Relaxed structures from a DFT study of interstitial C at the Σ3 (112)[1-10] symmetric tilt grain boundary in CsCl-type NiAl

They can include metastable forms and reference structures, such as a clean host or a free molecule. Learned potentials proposed many of the starting structures, and made any amorphous part.

A slab (Al88CNi88), relaxed in r2SCAN with the first 24 atoms held:
177
Lattice="8.0999 4.9602 0 -8.0999 4.9602 0 0 0 37.57" pbc="T T F"
Al -3.037 2.486 18.064
Al 1.013 2.486 18.064
Ni -7.087 4.933 18.107
Ni -3.037 4.933 18.107
Ni 1.013 4.933 18.107
Ni 5.063 4.933 18.107
Al -3.037 7.446 18.064
Al 1.013 7.446 18.064
Al -1.012 0.849 19.371
Ni -5.062 3.335 19.375
Ni -1.012 3.335 19.375
Ni 3.038 3.335 19.375
Al -5.062 5.809 19.371
Al -1.012 5.809 19.371
Al 3.038 5.809 19.371
Ni -1.012 8.295 19.375
Ni -7.087 4.955 20.629
Ni -3.037 4.955 20.629
Ni 1.013 4.955 20.629
Ni 5.063 4.955 20.629
Al -3.037 2.508 20.678
Al 1.013 2.507 20.678
Al -3.037 7.468 20.678
Al 1.013 7.468 20.678
Al -3.039 4.103 6.503
Al 1.011 4.103 6.503
Al 5.061 4.103 6.503
Al 1.011 9.064 6.503
Ni 1.011 1.574 6.651
Ni -3.039 6.535 6.651
Ni 1.011 6.535 6.651
Ni 5.061 6.535 6.651
Al -1.014 2.48 7.501
Al 3.036 2.48 7.501
Al -1.014 7.44 7.501
Al 3.036 7.44 7.501
Ni -5.064 4.982 7.604
Ni -1.014 4.982 7.604
Ni 3.036 4.982 7.604
Ni 7.086 4.982 7.604
Al 1.012 0.807 8.839
Ni -3.038 3.287 8.804
Ni 1.012 3.287 8.804
Ni 5.062 3.287 8.804
Al -3.038 5.767 8.839
Al 1.012 5.767 8.839
Al 5.062 5.767 8.839
Ni 1.012 8.247 8.804
Ni -1.013 1.683 9.946
Al -5.063 4.146 9.935
Al -1.013 4.146 9.934
Al 3.037 4.146 9.935
Ni -5.062 6.643 9.946
Ni -1.013 6.643 9.945
Ni 3.037 6.643 9.946
Al -1.013 9.106 9.935
Al -3.038 2.472 11.135
Al 1.012 2.472 11.135
Ni -7.087 4.943 11.144
Ni -3.037 4.943 11.144
Ni 1.013 4.943 11.144
Ni 5.063 4.943 11.144
Al -3.037 7.432 11.135
Al 1.012 7.433 11.135
Al -1.012 0.83 12.292
Ni -5.062 3.303 12.279
Ni -1.012 3.303 12.278
Ni 3.038 3.303 12.278
Al -5.062 5.79 12.292
Al -1.012 5.79 12.292
Al 3.038 5.79 12.292
Ni -1.012 8.263 12.279
Ni 1.013 1.665 13.48
Al -3.037 4.14 13.465
Al 1.013 4.14 13.465
Al 5.063 4.14 13.465
Ni -3.037 6.625 13.48
Ni 1.013 6.626 13.48
Ni 5.063 6.625 13.481
Al 1.013 9.1 13.465
Al -1.012 2.484 14.644
Al 3.038 2.484 14.644
Ni -5.062 4.968 14.628
Ni -1.012 4.968 14.628
Ni 3.038 4.968 14.628
Ni 7.088 4.969 14.628
Al -1.012 7.444 14.644
Al 3.038 7.444 14.644
Al 1.013 0.831 15.806
Ni -3.037 3.327 15.789
Ni 1.013 3.327 15.789
Ni 5.063 3.327 15.789
Al -3.037 5.791 15.806
Al 1.013 5.791 15.806
Al 5.063 5.791 15.806
Ni 1.013 8.287 15.789
Ni -1.012 1.651 17.017
Al -5.062 4.141 16.985
Al -1.012 4.141 16.985
Al 3.038 4.141 16.985
Ni -5.062 6.611 17.018
Ni -1.012 6.611 17.018
Ni 3.038 6.612 17.017
Al -1.012 9.101 16.985
Ni -1.013 1.666 21.719
Ni -5.06 6.632 21.731
Ni -1.013 6.625 21.724
Ni 3.037 6.631 21.72
Al -5.061 4.163 21.756
Al -1.01 4.159 21.757
Al 3.04 4.161 21.763
Al -1.013 9.117 21.754
Al 1.014 0.851 22.929
Al -3.036 5.811 22.938
Al 1.015 5.809 22.933
Al 5.059 5.806 22.931
Ni -3.038 3.345 22.952
Ni 1.021 3.349 22.96
Ni 5.064 3.343 22.962
Ni 1.014 8.305 22.954
Al -1.014 2.5 24.078
Al 3.042 2.511 24.114
Ni -5.064 4.995 24.106
Ni -1.004 4.987 24.109
Ni 3.034 4.993 24.123
Ni 7.086 4.986 24.095
Al -1.012 7.461 24.091
Al 3.038 7.465 24.084
Ni 1.005 1.688 25.257
Al -3.041 4.17 25.273
Al 1.021 4.171 25.298
Al 5.062 4.162 25.289
Ni -3.033 6.646 25.292
Ni 5.053 6.644 25.264
Ni 1.019 6.657 25.262
Al 1.01 9.132 25.28
Al -1.011 0.841 26.419
Ni -5.07 3.328 26.413
Ni -1.02 3.315 26.399
Al -5.067 5.823 26.438
Al -0.995 5.809 26.436
Ni -1.003 8.268 26.436
Ni 3.041 3.338 26.495
Al 3.037 5.815 26.461
Al -3.05 2.518 27.608
Al 1.014 2.504 27.598
Ni -7.082 4.994 27.623
Ni -3.037 5.016 27.595
Ni 5.082 5.007 27.612
Al 1.027 7.469 27.634
Ni 1.035 5.012 27.662
Al -3.027 7.476 27.66
Ni -0.995 1.671 28.731
Al -1.047 4.141 28.683
Al -5.064 4.152 28.723
Al -0.997 9.084 28.743
Al 3.03 4.153 28.845
Ni -5.063 6.636 28.779
Ni -0.963 6.593 28.782
Ni 3.025 6.631 28.805
Ni 0.795 3.221 29.929
Ni -3.044 3.4 29.929
Al 5.132 5.851 29.926
Ni 5.072 3.359 29.992
Ni 1.035 8.269 29.985
Al 0.974 0.794 30.074
Al -3.033 5.839 30.052
Al 1.076 5.795 30.164
Ni -1.035 4.875 30.894
Ni 7.041 4.876 30.945
Ni -5.063 4.96 30.91
Al -1.133 2.409 31.099
Al 3.029 2.463 31.131
C 1.854 4.098 31.099
Al -1 7.405 31.088
Al 3.114 7.519 31.11
Ni 3.325 5.092 31.154

A slab (Al88CNi88), relaxed in r2SCAN with the first 24 atoms held:
177
Lattice="8.0999 4.9602 0 -8.0999 4.9602 0 0 0 37.57" pbc="T T F"
Al -3.037 2.486 18.064
Al 1.013 2.486 18.064
Ni -7.087 4.933 18.107
Ni -3.037 4.933 18.107
Ni 1.013 4.933 18.107
Ni 5.063 4.933 18.107
Al -3.037 7.446 18.064
Al 1.013 7.446 18.064
Al -1.012 0.849 19.371
Ni -5.062 3.335 19.375
Ni -1.012 3.335 19.375
Ni 3.038 3.335 19.375
Al -5.062 5.809 19.371
Al -1.012 5.809 19.371
Al 3.038 5.809 19.371
Ni -1.012 8.295 19.375
Ni -7.087 4.955 20.629
Ni -3.037 4.955 20.629
Ni 1.013 4.955 20.629
Ni 5.063 4.955 20.629
Al -3.037 2.508 20.678
Al 1.013 2.507 20.678
Al -3.037 7.468 20.678
Al 1.013 7.468 20.678
Al -3.04 4.105 6.503
Al 1.01 4.104 6.503
Al 5.06 4.105 6.503
Al 1.01 9.065 6.503
Ni 1.01 1.575 6.651
Ni -3.04 6.536 6.651
Ni 1.01 6.536 6.651
Ni 5.06 6.536 6.651
Al -1.015 2.481 7.501
Al 3.035 2.481 7.502
Al -1.015 7.441 7.501
Al 3.036 7.441 7.501
Ni -5.065 4.983 7.604
Ni -1.015 4.983 7.604
Ni 3.035 4.983 7.604
Ni 7.085 4.983 7.604
Al 1.011 0.808 8.839
Ni -3.039 3.288 8.805
Ni 1.011 3.288 8.805
Ni 5.061 3.288 8.805
Al -3.039 5.768 8.839
Al 1.011 5.768 8.84
Al 5.061 5.768 8.84
Ni 1.011 8.248 8.805
Ni -1.013 1.684 9.946
Al -5.064 4.147 9.935
Al -1.014 4.147 9.935
Al 3.036 4.147 9.935
Ni -5.063 6.644 9.946
Ni -1.013 6.644 9.946
Ni 3.037 6.644 9.946
Al -1.014 9.108 9.935
Al -3.038 2.473 11.135
Al 1.012 2.474 11.135
Ni -7.088 4.944 11.144
Ni -3.038 4.944 11.144
Ni 1.012 4.944 11.144
Ni 5.062 4.944 11.144
Al -3.038 7.434 11.135
Al 1.012 7.434 11.135
Al -1.013 0.831 12.292
Ni -5.063 3.304 12.279
Ni -1.013 3.304 12.279
Ni 3.037 3.304 12.279
Al -5.063 5.791 12.292
Al -1.013 5.791 12.292
Al 3.037 5.791 12.292
Ni -1.013 8.264 12.279
Ni 1.012 1.666 13.48
Al -3.038 4.141 13.465
Al 1.012 4.141 13.465
Al 5.062 4.141 13.465
Ni -3.037 6.626 13.48
Ni 1.012 6.626 13.48
Ni 5.062 6.626 13.48
Al 1.012 9.101 13.465
Al -1.012 2.484 14.644
Al 3.038 2.484 14.644
Ni -5.062 4.968 14.628
Ni -1.012 4.968 14.627
Ni 3.038 4.968 14.627
Ni 7.088 4.968 14.628
Al -1.012 7.444 14.644
Al 3.037 7.444 14.644
Al 1.012 0.831 15.806
Ni -3.037 3.326 15.788
Ni 1.013 3.327 15.788
Ni 5.063 3.326 15.788
Al -3.037 5.791 15.806
Al 1.013 5.791 15.806
Al 5.062 5.791 15.806
Ni 1.013 8.287 15.788
Ni -1.013 1.651 17.017
Al -5.062 4.141 16.985
Al -1.012 4.141 16.985
Al 3.038 4.141 16.985
Ni -5.062 6.611 17.017
Ni -1.012 6.611 17.018
Ni 3.038 6.611 17.018
Al -1.012 9.101 16.985
Ni -1.013 1.667 21.723
Ni -5.06 6.627 21.724
Ni -1.01 6.631 21.721
Ni 3.037 6.631 21.72
Al -5.062 4.159 21.756
Al -1.011 4.161 21.756
Al 3.037 4.161 21.756
Al -1.012 9.12 21.756
Al 1.014 0.852 22.935
Al -3.036 5.811 22.932
Al 1.013 5.812 22.938
Al 5.063 5.811 22.933
Ni -3.034 3.347 22.956
Ni 1.014 3.347 22.957
Ni 5.062 3.347 22.956
Ni 1.014 8.312 22.953
Al -1.01 2.503 24.092
Al 3.037 2.503 24.092
Ni -5.062 4.987 24.104
Ni -1.014 4.991 24.104
Ni 3.041 4.992 24.103
Ni 7.09 4.987 24.103
Al -1.007 7.463 24.091
Al 3.034 7.463 24.091
Ni 1.014 1.69 25.274
Al -3.038 4.165 25.28
Al 1.014 4.163 25.29
Al 5.066 4.165 25.28
Ni -3.035 6.645 25.267
Ni 1.013 6.634 25.29
Ni 5.063 6.646 25.268
Al 1.014 9.127 25.295
Al -1.012 0.847 26.441
Ni -5.058 3.32 26.434
Ni -1.028 3.306 26.438
Ni 3.056 3.307 26.437
Al -5.06 5.808 26.441
Al -1.007 5.809 26.431
Al 3.034 5.809 26.43
Ni -1.015 8.28 26.433
Al -3.037 2.514 27.635
Al 1.014 2.516 27.622
Ni -7.086 5.039 27.649
Ni -3.018 5.005 27.609
Ni 1.014 5.005 27.644
Ni 5.046 5.005 27.607
Al -3.036 7.474 27.635
Al 1.013 7.486 27.635
Al -5.037 4.141 28.732
Al -1.025 4.147 28.724
Al 3.053 4.147 28.724
Al -1.035 9.101 28.731
Ni -1.039 1.656 28.781
Ni -5.034 6.617 28.783
Ni -1.038 6.636 28.76
Ni 3.064 6.636 28.76
Ni 1.014 3.506 29.881
Ni -2.977 3.33 30.011
Ni 5.003 3.329 30.011
Al 1.013 5.893 30.031
Ni 1.013 8.337 29.951
Al 1.013 0.861 30.068
Al -3.054 5.806 30.071
Al 5.081 5.807 30.07
Ni -5.049 4.862 30.905
Ni 7.074 4.862 30.904
Ni -1.023 4.955 30.898
Ni 3.05 4.956 30.898
Al -1.012 7.436 31.07
Al 3.039 7.436 31.07
Al -0.934 2.465 31.171
Al 2.961 2.466 31.171
C 1.014 2.451 31.473
